Relaxed point defects in TiSi8N16Ge3 (Pm)

Each is one defect in a periodic cell, named by the atoms that it adds and removes. Nearby atoms may have rearranged, and its site needn't be the most stable one. Unless it was free, the lattice is the bulk crystal's, which may come from another functional.

Ti in place of one N atom (Ge12N63Si32Ti5, charge +4, atomic moments summing to 0.9 μB), loosely relaxed in r2SCAN:
112
Lattice="3.9092 5.9334 -6.6983 3.9092 -5.9334 -6.6983 -11.77 0 -6.7018" pbc="T T T"
Si -3.619 0.009 -17.326
N -3.796 0.01 -15.621
N 3.905 -0.006 -15.584
N -1.05 -0.002 -15.504
Ti -5.591 0.054 -15.09
Ti -5.589 2.915 -15.091
Ti -5.638 -2.949 -14.977
Si 2.3 -0.007 -14.962
Si 5.3 0.012 -14.588
Si -2.505 -2.967 -14.546
Si -2.458 0 -14.532
Si -2.458 2.968 -14.531
N -2.509 -1.483 -13.626
N -2.506 1.484 -13.609
N 2.456 -0.012 -13.22
N -5.445 -2.973 -13.09
N -5.556 0.026 -13.143
N -5.553 2.94 -13.143
Si 2.554 1.482 -12.387
Si 2.489 -1.493 -12.281
Si -5.361 -4.451 -12.175
Si -5.379 -1.485 -12.205
Si -5.275 1.483 -12.217
Si -5.379 4.451 -12.205
Si -2.343 -4.45 -11.898
Si -2.328 -1.483 -11.905
Si -2.303 1.483 -11.891
Si -2.328 4.45 -11.904
Ge 5.568 -1.464 -11.808
Ge 5.596 1.484 -11.797
N -1.476 0.012 -11.453
N -1.476 2.954 -11.454
N -1.542 -2.961 -11.436
N 1.106 -1.485 -11.254
N -3.934 -1.435 -11.26
N -6.828 1.484 -11.299
N -3.934 4.398 -11.259
N -3.932 -4.451 -11.224
N -6.784 -4.449 -11.163
N -6.77 -1.496 -11.157
N 3.829 -1.485 -11.176
N -3.9 1.482 -11.226
N 3.84 1.482 -11.221
N -6.77 4.463 -11.157
N 6.463 0.005 -11.135
N 1.344 1.483 -11.004
Ge 0.164 -2.968 -10.726
Ge 0.196 -0.027 -10.684
Ge 0.195 2.993 -10.683
Si -7.528 -2.974 -10.627
Si -7.527 -0.034 -10.627
Si -7.527 3.002 -10.627
Si 2.862 1.483 -9.855
Si 3.572 -1.494 -9.469
Ge -4.093 -4.45 -9.39
Ge -4.112 -1.476 -9.413
Ge -4.107 1.483 -9.374
Ge -4.112 4.442 -9.412
N -7.758 0.013 -8.956
N -7.758 2.957 -8.956
N -7.704 -2.974 -8.922
N -0.005 -2.958 -8.885
N 2.777 -2.959 -8.933
N 5.163 -1.463 -8.853
N -5.014 0.003 -8.851
N -0.001 0.022 -8.85
N 2.804 0.038 -8.879
N 0 2.947 -8.851
N 2.805 2.928 -8.879
N -5.014 2.963 -8.851
N -4.959 -2.965 -8.805
N -2.382 -4.451 -8.697
N -2.393 -1.472 -8.711
N -2.393 1.483 -8.683
N -2.393 4.438 -8.711
Si -1.61 -2.961 -8.263
Ti -9.548 -0.018 -8.278
Si -1.619 -0.002 -8.226
Si -1.618 2.968 -8.226
Si 1.391 -2.977 -7.891
Si -6.414 0.001 -7.848
Si 1.369 -0.041 -7.84
Si 1.369 3.009 -7.84
N 1.462 -4.449 -6.942
N -6.418 -1.482 -6.928
N 1.463 -1.51 -6.945
N -6.432 1.484 -6.93
N 1.614 1.484 -6.892
N 1.462 4.478 -6.945
N -1.453 -2.957 -6.522
N -1.408 0 -6.504
Ti 3.744 1.48 -6.508
N -1.407 2.964 -6.504
N -9.354 0.005 -6.392
Si -1.421 -1.476 -5.582
Si -1.486 1.482 -5.597
Ge 1.658 -1.502 -5.109
Ge 1.533 1.484 -4.907
N 2.716 0.045 -4.829
N 2.715 2.923 -4.829
N -5.452 -0.006 -4.738
N -2.803 -1.483 -4.556
N -2.879 1.483 -4.621
N -0.081 -1.484 -4.477
N -0.191 1.482 -4.451
N 2.552 -2.97 -4.433
Ge -3.745 0.001 -4.028
Si -0.338 -1.473 -2.77
Si -0.38 1.483 -2.736
N 1.295 1.484 -2.28
N 1.253 -1.503 -2.155
N -1.133 -0.008 -2.235

Ti in place of one N atom (Ge12N63Si32Ti5, charge +6, atomic moments summing to 0.9 μB), loosely relaxed in r2SCAN:
112
Lattice="3.9092 5.9334 -6.6983 3.9092 -5.9334 -6.6983 -11.77 0 -6.7018" pbc="T T T"
Si -3.991 -0.569 -17.22
Ti -2.351 1.538 -16.727
N -3.71 0.114 -15.729
N -3.672 2.749 -15.662
N 3.945 0.002 -15.577
N -1.15 0.085 -15.622
Ti -5.736 -2.946 -15.089
Ti -5.673 0.04 -14.965
Ti -5.704 2.934 -14.973
Si 2.396 -0.045 -14.891
Si -2.58 -2.96 -14.57
Si 5.342 0.039 -14.575
Si -2.48 -0.028 -14.449
Si -2.455 2.906 -14.397
N -2.568 -1.508 -13.61
N -2.504 1.429 -13.54
N -5.38 -3.002 -13.152
N 2.532 -0.004 -13.19
N -5.354 -0.009 -13.107
N -5.358 2.952 -13.113
Si -4.63 -4.471 -12.714
Si 2.464 -1.492 -12.297
Si 2.508 1.486 -12.28
Si -5.341 -1.516 -12.225
Si -5.295 1.476 -12.194
Si -5.337 4.444 -12.22
Si -2.336 -1.511 -11.853
Ge 5.465 -1.485 -11.9
Si -2.257 -4.491 -11.802
Si -2.335 1.444 -11.785
Ge 5.564 1.576 -11.768
Si -2.335 4.416 -11.832
N -1.51 -3 -11.476
N -1.543 -0.045 -11.41
N -1.545 2.942 -11.423
N 1.053 -1.488 -11.335
N -6.773 -1.386 -11.254
N 6.451 0.007 -11.285
N 1.069 1.473 -11.336
N -3.93 -4.47 -11.15
N -3.951 -1.542 -11.211
N 3.798 -1.479 -11.194
N -6.747 1.509 -11.221
N -3.943 1.459 -11.161
N 3.846 1.505 -11.166
N -6.783 4.349 -11.218
N -3.955 4.453 -11.202
Si -7.577 0.111 -10.851
Ge 0.225 -2.973 -10.721
Ge 0.2 -0.007 -10.726
Si -7.6 2.879 -10.721
Ge 0.197 2.952 -10.734
Si -7.898 -2.145 -10.239
Si 3.49 -1.451 -9.511
Si 3.467 1.501 -9.495
Ge -4.103 -1.482 -9.385
Ge -4.115 4.423 -9.374
Ge -3.847 -4.472 -9.261
Ge -4.132 1.467 -9.329
N -7.809 -0.404 -9.141
N 2.762 -2.943 -8.998
N 2.704 0.018 -9.025
N -7.789 2.969 -9.007
N 2.689 2.981 -9.035
N -5.029 -3.076 -8.882
N 0.038 -2.94 -8.888
N -0.032 0.004 -8.9
N -0.047 2.981 -8.911
N 5.1 -1.399 -8.8
N -5.045 -0.023 -8.757
N -2.224 -4.451 -8.65
N -2.417 -1.505 -8.676
N -2.425 1.477 -8.684
N 5.047 1.487 -8.709
N -5.018 2.952 -8.727
N -2.423 4.474 -8.675
Ti -9.665 -0.033 -8.387
Si -1.511 -2.921 -8.194
Si -1.609 0.006 -8.235
Si -1.619 2.96 -8.237
Si 1.438 -2.941 -7.887
Si -6.508 -0.143 -7.902
Si 1.374 0.025 -7.913
Si 1.359 2.984 -7.929
N 1.498 -1.454 -6.985
N 1.464 1.513 -7.003
N 1.487 4.465 -7.008
N 1.544 -4.405 -6.919
N -6.467 -1.537 -6.888
N -6.806 1.414 -6.891
N -1.377 -2.959 -6.492
N -9.295 -0.009 -6.454
N -1.425 -0.002 -6.523
N -1.429 2.97 -6.525
Si -1.439 -1.47 -5.596
Si -1.446 1.484 -5.62
Ge 1.574 -1.409 -5.168
Ge 1.582 1.533 -5.173
N -5.418 -0.033 -4.747
N -2.852 -1.498 -4.632
N 2.544 0.067 -4.611
N -2.846 1.474 -4.624
N 2.532 3.006 -4.554
N -0.111 -1.443 -4.489
N -0.117 1.502 -4.519
N 2.546 -2.825 -4.381
Ge -3.676 -0.014 -4.01
Si -0.452 -1.474 -2.815
Si -0.423 1.503 -2.84
N -1.169 0.028 -2.305
N 1.183 1.478 -2.151
N 1.127 -1.529 -2.037

Si in place of one N atom (Ge12N63Si33Ti4, charge +1), relaxed in r2SCAN:
112
Lattice="3.9092 5.9334 -6.6983 3.9092 -5.9334 -6.6983 -11.77 0 -6.7018" pbc="T T T"
Si -3.658 0.009 -17.287
N -3.863 -2.924 -15.609
N -3.861 0.009 -15.589
N -1.135 0.013 -15.455
Ti -5.64 -2.936 -14.953
Ti -5.631 2.957 -14.961
Ti -5.659 0.013 -14.948
Si 1.999 -0.023 -14.769
Si -2.563 -2.96 -14.508
Si -2.555 0.009 -14.486
Si -2.546 2.968 -14.519
Si 5.667 -0.021 -14.447
N -2.547 -1.481 -13.573
N -2.55 1.498 -13.571
N 2.378 0.005 -13.093
N -5.455 2.966 -13.055
N -5.447 -2.955 -13.048
N -5.432 0.004 -13.043
Si 2.512 1.502 -12.251
Si -5.417 -4.446 -12.166
Si 2.496 -1.491 -12.233
Si -5.427 4.457 -12.172
Si -5.376 -1.478 -12.134
Si -5.385 1.489 -12.141
Si -2.422 -4.436 -11.895
Si -2.367 -1.482 -11.851
Si -2.378 1.489 -11.851
Si -2.432 4.46 -11.897
Ge 5.591 1.497 -11.774
Ge 5.6 -1.494 -11.713
N -1.58 -2.98 -11.406
N -1.554 0.009 -11.417
N -1.597 2.993 -11.386
N 1.053 -1.517 -11.299
N 1.064 1.518 -11.294
N -3.991 -4.446 -11.196
N -3.946 -1.475 -11.16
N 3.84 -1.476 -11.171
N 6.49 0.014 -11.203
N -3.955 1.486 -11.167
N 3.846 1.486 -11.179
N -4.001 4.457 -11.2
N -6.798 -4.448 -11.117
N -6.776 -1.48 -11.112
N -6.78 1.49 -11.112
N -6.801 4.458 -11.11
Ge 0.171 3.023 -10.867
Ge 0.166 -3.018 -10.777
Ge 0.181 0 -10.776
Si -7.565 -2.957 -10.624
Si -7.564 0.004 -10.646
Si -7.562 2.964 -10.603
Si 3.546 -1.472 -9.476
Si 3.553 1.488 -9.488
Ge -4.197 -4.437 -9.375
Ge -4.259 4.435 -9.387
Ge -4.1 -1.483 -9.319
Ge -4.123 1.488 -9.333
N 2.748 3 -9.064
N 2.762 -2.977 -9.039
N 2.741 0.012 -9.026
N 0.011 -3.164 -8.928
N -7.758 -2.99 -8.927
N -7.744 0.007 -8.942
N 0.007 0.066 -8.941
N -0.001 3.429 -8.912
Si 0.011 5.348 -8.931
N -10.491 -1.5 -8.846
N 5.102 -1.463 -8.768
N -10.489 1.514 -8.832
N 5.097 1.494 -8.758
N -5.065 2.934 -8.785
N -5.006 -2.945 -8.742
N -2.344 -1.5 -8.676
N -4.933 0.002 -8.671
N -2.359 1.511 -8.68
N -2.51 -4.441 -8.607
N -2.641 4.405 -8.523
Ti -9.536 0.008 -8.285
Si -1.567 0.008 -8.262
Si -1.583 -3.017 -8.249
Si -1.675 3.022 -8.201
Si 1.435 -3.006 -7.928
Si 1.406 0.01 -7.941
Si 1.508 3.027 -7.871
Si -6.439 0.005 -7.821
N 1.466 -1.492 -7.038
N 1.472 1.513 -7.03
N 1.636 -4.439 -6.936
N -6.506 -1.49 -6.912
N -6.511 1.499 -6.91
N 1.765 4.412 -6.861
N -1.294 0.011 -6.56
N -1.271 -3.016 -6.55
N -1.305 3.001 -6.523
N -9.387 0.006 -6.378
Si -1.333 -1.502 -5.689
Si -1.348 1.489 -5.64
Ge 1.689 -1.481 -5.18
Ge 1.689 1.492 -5.158
N -2.897 -1.533 -5.005
N -5.538 0.012 -4.853
N -2.864 1.501 -4.836
N 2.621 0.003 -4.666
N 2.599 -2.944 -4.58
N -0.055 -1.481 -4.538
N -0.048 1.492 -4.521
N 2.589 2.94 -4.517
Ge -3.744 -0.025 -4.396
Si -0.277 -1.481 -2.84
Si -0.279 1.513 -2.822
N -0.962 0.016 -2.281

Si in place of one N atom (Ge12N63Si33Ti4, charge +3), loosely relaxed in r2SCAN:
112
Lattice="3.9092 5.9334 -6.6983 3.9092 -5.9334 -6.6983 -11.77 0 -6.7018" pbc="T T T"
Si -3.61 0.051 -17.45
N -3.576 0.163 -15.725
N -3.932 -2.748 -15.587
N -0.874 0.049 -15.384
N -6.734 -1.281 -15.221
Ti -5.863 -3.052 -15.023
Si 2.324 0.018 -14.997
Ti -5.667 2.693 -14.979
Ti -4.67 -0.867 -14.758
Si 5.318 -0.021 -14.622
Si -2.539 -2.906 -14.54
Si -2.306 0.145 -14.53
Si -2.524 3.028 -14.536
Si -6.868 0.286 -14.324
N -2.674 -1.358 -13.639
N -2.491 1.564 -13.586
N 2.484 0.009 -13.262
N -5.447 -2.899 -13.138
N -5.51 -0.005 -13.059
N -5.422 2.941 -13.104
Si 2.555 1.506 -12.438
Si 2.509 -1.464 -12.298
Si -5.361 -4.425 -12.227
Si -5.365 4.451 -12.201
Si -5.426 -1.494 -12.082
Si -5.372 1.514 -12.111
Si -2.35 -4.397 -11.907
Si -2.379 -1.416 -11.869
Si -2.343 1.544 -11.861
Ge 5.587 1.467 -11.85
Si -2.335 4.498 -11.895
Ge 5.577 -1.479 -11.824
N -1.543 -2.895 -11.496
N -1.507 0.057 -11.474
N 1.073 -1.45 -11.351
N -1.508 3.005 -11.433
N 6.515 0 -11.277
N 3.828 1.476 -11.267
N -6.786 -4.387 -11.233
N -3.946 -4.4 -11.242
N -3.965 -1.432 -11.19
N 3.846 -1.446 -11.176
N -3.934 1.501 -11.182
N -6.786 4.46 -11.188
N -3.935 4.459 -11.228
N -6.826 -1.47 -11.103
N -6.796 1.523 -11.096
N 1.302 1.505 -11.096
Ge 0.183 -2.937 -10.781
Ge 0.185 -0.003 -10.715
Ge 0.19 3.025 -10.706
Si -7.595 -2.958 -10.621
Si -7.599 0.029 -10.617
Si -7.592 3.015 -10.624
Si 2.802 1.479 -9.931
Si 3.54 -1.462 -9.488
Ge -4.06 -4.379 -9.403
Ge -4.072 4.471 -9.394
Ge -4.124 -1.436 -9.337
Ge -4.126 1.526 -9.332
N 2.662 -0.001 -9.059
N 2.81 -2.981 -8.991
N 2.69 2.925 -9.029
N -7.788 -2.961 -8.911
N 0.032 -2.923 -8.935
N -0.022 0.03 -8.89
N -7.769 0.075 -8.922
N -0.001 2.965 -8.885
N -2.336 -4.403 -8.754
N -5 -2.934 -8.799
N -5.018 3.031 -8.781
N -2.384 -1.448 -8.725
N -4.991 0.045 -8.746
N -2.402 1.518 -8.678
N -2.359 4.456 -8.73
Si -1.563 -2.922 -8.299
Ti -9.564 -0.163 -8.305
Si -1.615 0.031 -8.239
Si -1.59 2.989 -8.236
Si 1.43 -2.97 -7.925
Si 1.363 -0.012 -7.865
Si 1.386 2.959 -7.868
Si -6.446 0.054 -7.83
N 1.473 -4.46 -6.999
N 1.505 -1.498 -6.974
N 1.475 1.475 -6.955
N 1.49 4.441 -6.969
N -6.454 -1.434 -6.916
N -6.48 1.553 -6.929
N -1.427 -2.933 -6.566
N -1.401 0.019 -6.524
N -1.386 2.994 -6.516
N -9.342 0.002 -6.407
Si -1.419 -1.459 -5.607
Si -1.417 1.504 -5.608
Ge 1.643 -1.501 -5.113
Ge 1.635 1.471 -5.103
N -5.453 0.055 -4.76
N -2.857 -1.46 -4.665
N -2.846 1.513 -4.655
N 2.561 -0.013 -4.556
N 2.54 -2.993 -4.515
N -0.096 -1.509 -4.5
N -0.101 1.48 -4.504
N 2.516 2.966 -4.46
Ge -3.725 0.034 -4.068
Si -0.355 -1.554 -2.796
Si -0.396 1.419 -2.821
N -1.161 -0.065 -2.317
N -3.899 0.003 -2.227
N 1.207 -1.713 -2.077
N 1.173 1.318 -2.122

Si in place of one N atom (Ge12N63Si33Ti4, charge +5), loosely relaxed in r2SCAN:
112
Lattice="3.9092 5.9334 -6.6983 3.9092 -5.9334 -6.6983 -11.77 0 -6.7018" pbc="T T T"
Si -3.629 0.049 -17.449
N -3.66 0.092 -15.678
N -3.907 -2.772 -15.576
N 3.909 0.004 -15.6
N -3.876 2.952 -15.602
N -0.907 0.047 -15.486
N -6.62 -1.266 -15.344
Ti -5.86 -3.096 -15.128
Si 2.311 0.02 -14.988
Ti -5.69 2.759 -15.037
Si -2.458 -2.955 -14.551
Ti -4.455 -1.042 -14.588
Si 5.301 -0.012 -14.596
Si -6.843 0.282 -14.578
Si -2.257 0.165 -14.547
Si -2.506 3.033 -14.548
N -2.629 -1.367 -13.651
N -2.476 1.558 -13.604
N 2.452 0.012 -13.25
N -5.463 -2.887 -13.198
N -5.647 -0.003 -13.161
N -5.474 2.956 -13.147
Si 2.544 1.502 -12.416
Si 2.488 -1.464 -12.302
Si -5.371 -4.419 -12.24
Si -5.403 1.527 -12.166
Si -5.375 4.457 -12.217
Si -5.483 -1.507 -12.098
Si -2.338 -4.405 -11.908
Si -2.34 1.541 -11.871
Si -2.324 4.492 -11.911
Ge 5.564 -1.466 -11.802
Si -2.374 -1.426 -11.838
Ge 5.579 1.474 -11.841
N -1.538 -2.898 -11.491
N -1.505 0.051 -11.474
N -1.506 2.995 -11.437
N -3.945 -4.382 -11.275
N 1.1 -1.449 -11.284
N 6.509 0.011 -11.275
N -3.934 4.444 -11.266
N -6.786 -4.389 -11.214
N -3.995 -1.418 -11.239
N 3.826 -1.437 -11.182
N -3.956 1.483 -11.244
N 3.827 1.472 -11.248
N -6.792 4.463 -11.18
N -6.86 -1.47 -11.112
N -6.823 1.525 -11.142
N 1.319 1.493 -11.042
Ge 0.185 -2.938 -10.751
Ge 0.184 -0.006 -10.695
Ge 0.185 3.022 -10.681
Si -7.607 -2.964 -10.614
Si -7.615 0.036 -10.621
Si -7.589 3.016 -10.639
Si 2.819 1.512 -9.904
Si 3.562 -1.48 -9.507
Ge -4.052 -4.367 -9.439
Ge -4.117 -1.436 -9.359
Ge -4.104 1.507 -9.381
Ge -4.054 4.465 -9.439
N 2.707 2.941 -8.987
N 2.833 -2.959 -8.95
N 0.032 -2.922 -8.908
N 0.025 0.029 -8.864
N 2.845 0.049 -8.88
N -7.759 0.095 -8.923
N 0 2.966 -8.861
N -2.347 -4.404 -8.757
N -5.003 -2.931 -8.835
N -2.371 -1.447 -8.752
N -4.992 0.045 -8.796
N -4.994 3.019 -8.832
N -2.386 1.508 -8.714
N -2.369 4.457 -8.73
Si -1.57 -2.927 -8.286
Ti -9.546 -0.144 -8.304
Si -1.596 0.028 -8.239
Si -1.599 2.987 -8.235
Si 1.425 -2.958 -7.896
Si -6.418 0.046 -7.845
Si 1.382 -0.001 -7.801
Si 1.382 2.976 -7.843
N 1.468 -4.448 -6.981
N 1.52 -1.494 -6.935
N -6.433 -1.435 -6.934
N -6.438 1.539 -6.936
N 1.501 1.497 -6.917
N 1.487 4.45 -6.94
N -1.451 -2.938 -6.55
N -1.415 0.018 -6.521
N -1.42 2.99 -6.512
N -9.358 0.011 -6.413
Si -1.442 -1.46 -5.6
Si -1.445 1.503 -5.604
Ge 1.62 -1.501 -5.073
Ge 1.607 1.481 -5.065
N -5.456 0.048 -4.754
N -2.864 -1.464 -4.638
N -2.848 1.51 -4.615
N -0.119 -1.503 -4.485
N 2.543 -0.004 -4.537
N -0.128 1.489 -4.492
N 2.504 -2.996 -4.438
N 2.474 2.975 -4.354
Ge -3.734 0.028 -4.043
Si -0.38 -1.528 -2.787
Si -0.439 1.423 -2.818
N -1.18 -0.052 -2.295
N 1.21 -1.658 -2.095
N 1.144 1.315 -2.113

Si in place of one N atom (Ge12N63Si33Ti4, charge -1), loosely relaxed in r2SCAN:
112
Lattice="3.9092 5.9334 -6.6983 3.9092 -5.9334 -6.6983 -11.77 0 -6.7018" pbc="T T T"
Si -3.713 -0.104 -17.399
N -3.789 -0.033 -15.675
N -1.051 0.006 -15.52
N 3.887 0.004 -15.539
Ti -5.576 -2.954 -15.088
Ti -5.639 -0.008 -15.113
Ti -5.639 2.975 -15.113
Si 2.291 0.001 -14.897
Si -2.494 -2.961 -14.574
Si -2.49 0 -14.571
Si -2.49 2.968 -14.571
Si 5.283 0.013 -14.525
N -2.46 -1.479 -13.636
N -2.49 1.484 -13.64
N -5.12 -2.893 -13.247
N -5.356 0.007 -13.183
N 2.46 -0.004 -13.17
N -5.357 2.955 -13.183
Si -5.116 -4.452 -12.384
Si -5.325 -1.464 -12.266
Si 2.438 -1.49 -12.251
Si -5.353 1.482 -12.282
Si -5.326 4.428 -12.266
Si -7.279 -4.451 -12.17
Si 2.47 1.483 -12.242
Si -2.269 -4.45 -11.913
Si -2.333 -1.482 -11.909
Si -2.353 1.483 -11.91
Si -2.333 4.449 -11.909
Ge 5.463 -1.508 -11.743
Ge 5.548 1.482 -11.703
N -1.512 -2.958 -11.439
N -1.55 0.006 -11.431
N -1.551 2.96 -11.431
N 1.021 -1.479 -11.289
N -6.779 -1.414 -11.27
N -6.792 1.483 -11.289
N -3.947 1.481 -11.253
N 1.036 1.483 -11.287
N -6.779 4.38 -11.27
N -3.841 -4.452 -11.237
N -3.923 -1.474 -11.238
N -3.923 4.437 -11.238
N 3.732 -1.531 -11.131
N 3.774 1.482 -11.132
N 6.262 -0.079 -10.948
Ge 0.175 -2.965 -10.677
Si -7.622 -2.863 -10.701
Si -7.542 0.029 -10.729
Ge 0.152 0.005 -10.697
Si -7.543 2.937 -10.729
Ge 0.151 2.961 -10.697
Ge -4.094 -4.45 -9.419
Ge -4.103 -1.483 -9.409
Si 3.497 -1.498 -9.423
Ge -4.107 1.483 -9.417
Si 3.496 1.483 -9.435
Ge -4.104 4.45 -9.409
N -7.699 -2.93 -8.977
N -7.667 0.016 -9.028
N 2.698 -0.008 -8.954
N -7.668 2.953 -9.028
N 2.698 2.974 -8.953
N 2.71 -2.984 -8.929
N -0.033 -0.003 -8.855
N -0.033 2.973 -8.855
N -4.96 -2.973 -8.823
N -0.022 -2.968 -8.84
N -4.944 0.001 -8.791
N -10.539 1.483 -8.803
N -4.944 2.966 -8.791
N -2.397 -4.45 -8.663
N -2.4 -1.487 -8.667
N 5.063 -1.511 -8.735
N -2.401 1.483 -8.682
N 5.052 1.483 -8.722
N -2.401 4.455 -8.667
Ti -9.485 -0.013 -8.39
Si -1.618 -2.967 -8.198
Si -1.626 0.001 -8.209
Si -1.626 2.966 -8.209
Si -6.403 -0.005 -7.876
Si 1.369 -0.005 -7.853
Si 1.369 2.973 -7.853
Si 1.375 -2.978 -7.826
N 1.386 -4.45 -6.878
N -6.369 -1.487 -6.938
N 1.441 -1.487 -6.909
N -6.39 1.484 -6.939
N 1.431 1.484 -6.934
N 1.441 4.455 -6.91
N -1.449 -2.964 -6.471
N -9.03 -0.078 -6.55
N -1.454 0.004 -6.481
N -1.453 2.962 -6.482
Si -1.472 -1.478 -5.552
Si -1.443 1.483 -5.547
Ge 1.615 1.483 -5.078
Ge 1.554 -1.459 -5.044
N -5.422 -0.009 -4.741
N -2.889 -1.489 -4.591
N -2.861 1.483 -4.575
N 2.543 0.005 -4.533
N 2.543 2.961 -4.534
N -0.177 -1.438 -4.433
N -0.121 1.482 -4.442
N 2.352 -2.888 -4.25
Ge -3.735 -0.002 -3.981
Si -0.413 -1.469 -2.725
Si -0.37 1.483 -2.724
N -1.2 0.018 -2.231
N 1.153 -1.456 -2.037

Si in place of one N atom (Ge12N63Si33Ti4, charge -3), loosely relaxed in r2SCAN:
112
Lattice="3.9092 5.9334 -6.6983 3.9092 -5.9334 -6.6983 -11.77 0 -6.7018" pbc="T T T"
Si -3.677 0.002 -17.288
N -3.894 -0.013 -15.604
N -3.945 2.959 -15.593
N -1.093 0.004 -15.384
Ti -5.677 -2.875 -15.014
Si 2.33 0.013 -14.966
Ti -5.743 0.092 -14.761
Ti -5.864 2.752 -14.797
Si 5.349 0.014 -14.662
Si -2.541 -2.97 -14.491
Si -2.601 -0.005 -14.505
Si -2.633 2.964 -14.511
N -2.546 -1.494 -13.561
Si -7.647 1.38 -13.571
N -2.577 1.481 -13.568
N 2.543 0.015 -13.245
N -5.434 -2.972 -13.058
N -5.255 2.99 -12.962
N -5.204 -0.047 -12.922
Si 2.518 -1.477 -12.338
Si 2.542 1.486 -12.296
Si -5.409 -4.458 -12.174
Si -5.342 -1.529 -12.107
Si -5.307 1.482 -12.128
Si -5.35 4.477 -12.141
Si -2.366 1.484 -11.852
Ge 5.598 1.484 -11.869
Si -2.373 -4.451 -11.837
Si -2.363 -1.495 -11.841
Ge 5.576 -1.494 -11.849
Si -2.364 4.455 -11.848
N -1.533 -2.977 -11.409
N 1.049 -1.484 -11.432
N -1.556 -0.003 -11.43
N 6.534 -0.003 -11.377
N 1.042 1.485 -11.436
N -1.552 2.969 -11.433
N -3.967 -4.46 -11.174
N 3.828 -1.463 -11.243
N 3.872 1.489 -11.195
N -6.783 -4.453 -11.092
N -3.921 -1.554 -11.111
N -6.755 -1.506 -11.082
N -6.78 1.475 -11.149
N -3.913 1.493 -11.103
N -6.753 4.464 -11.102
N -3.931 4.499 -11.136
Ge 0.223 -2.978 -10.783
Ge 0.19 -0.002 -10.802
Ge 0.195 2.976 -10.801
Si -7.597 -2.977 -10.576
Si -7.551 -0.034 -10.59
Si -7.551 2.994 -10.604
Si 3.532 -1.45 -9.541
Si 3.647 1.521 -9.436
Ge -4.165 -4.448 -9.336
Ge -4.136 -1.505 -9.292
Ge -4.113 1.482 -9.293
Ge -4.139 4.466 -9.314
N 2.655 0.02 -9.154
N 2.614 2.996 -9.193
N 2.739 -2.966 -9.105
N -0.04 -0.038 -8.981
N -0.051 3.016 -8.982
N 0.012 -2.967 -8.939
N -7.716 0.016 -8.904
N -7.72 2.954 -8.916
N 5.048 -1.412 -8.806
N -2.401 -4.444 -8.696
N -5.027 -2.974 -8.694
N -2.396 -1.494 -8.653
N -4.958 -0.002 -8.671
N -10.563 1.488 -8.731
N -2.382 1.485 -8.661
N -4.962 2.969 -8.679
N -2.401 4.467 -8.665
Si -1.574 -2.973 -8.262
Ti -9.596 -0.084 -8.346
Si -1.59 -0.004 -8.257
Si -1.598 2.979 -8.259
Si 1.444 -2.958 -7.959
Si 1.372 0.005 -7.998
Si 1.363 2.988 -8.006
Si -6.45 0.002 -7.786
N 1.229 1.499 -7.122
N 1.502 -4.441 -7.033
N 1.488 -1.463 -7.026
N 1.488 4.452 -7.033
N -6.466 -1.48 -6.868
N -6.447 1.485 -6.859
N -1.362 -2.976 -6.542
N -1.365 -0.001 -6.548
N -1.374 2.978 -6.55
N -9.348 -0.002 -6.383
Si -1.387 -1.481 -5.637
Si -1.279 1.488 -5.617
Ge 1.976 1.475 -5.354
Ge 1.669 -1.468 -5.142
N 2.622 -2.963 -4.678
N -2.866 -1.474 -4.747
N -5.446 0.006 -4.716
N -2.787 1.486 -4.703
N 0.071 1.493 -4.571
N -0.079 -1.486 -4.539
N 2.529 -0.044 -4.363
N 2.556 3.007 -4.439
Ge -3.689 0.016 -4.09
Si -0.285 1.497 -2.885
Si -0.385 -1.488 -2.839
N -1.173 0.029 -2.41
N -3.902 0.014 -2.245
N 1.122 -1.571 -2.07
